Relaxed point defects in Sr3CrN3 (P63/m)

Each is one defect in a periodic cell, named by the atoms that it adds and removes. Nearby atoms may have rearranged, and its site needn't be the most stable one. Unless it was free, the lattice is the bulk crystal's, which may come from another functional.

One N vacancy (Cr8N23Sr24, net moment 1 μB), relaxed in r2SCAN:
55
Lattice="7.7867 0 5.2111 -3.8934 6.7435 5.2111 -3.8934 -6.7435 10.4222" pbc="T T T"
N 2.941 0.829 3.917
N -2.191 2.13 3.89
Sr 0.728 2.402 3.909
Sr -0.736 -2.387 6.516
N 2.185 -2.132 6.51
N -2.947 -0.83 6.506
N 4.853 -0.826 6.512
Sr 2.433 0.55 6.51
Sr 6.092 1.716 6.518
Sr -1.723 1.828 6.509
N 0.721 2.961 6.519
Cr -0.041 4.497 6.522
N -1.748 4.611 6.512
Cr 0.002 -4.487 9.128
Sr -3.162 -4.336 9.121
N -0.746 -2.946 9.121
Sr 1.712 -1.84 9.114
Sr -2.448 -0.565 9.118
Sr 5.332 -0.574 9.129
N 2.935 0.817 9.111
N -2.191 2.134 9.119
Cr -3.9 2.25 9.114
Cr 3.886 2.242 9.105
Sr 0.724 2.384 9.12
N -4.656 3.787 9.121
N 3.122 3.776 9.113
Sr -2.2 4.903 9.12
Sr 1.43 6.173 9.109
Sr -1.464 -6.169 11.734
Sr 2.183 -4.911 11.73
N -3.16 -3.841 11.729
N 4.649 -3.792 11.717
Sr -0.703 -2.389 11.731
Cr -3.8 -2.254 11.722
Cr 3.89 -2.255 11.713
N 2.179 -2.139 11.731
N -2.922 -0.788 11.729
Sr -5.313 0.634 11.731
Sr 2.443 0.557 11.718
Sr -1.704 1.828 11.724
N 0.75 2.956 11.721
Sr 3.15 4.33 11.723
Cr 0 4.494 11.721
N 1.716 -4.615 14.349
Cr 0.005 -4.493 14.347
N -0.751 -2.956 14.332
Sr 1.725 -1.829 14.315
Sr -2.459 -0.558 14.332
N -4.852 0.839 14.342
N 2.929 0.83 14.32
N -2.182 2.133 14.331
Sr 0.731 2.393 14.323
Sr -6.097 -1.825 14.362
Sr -0.834 -2.43 16.934
N -2.976 -0.827 16.941
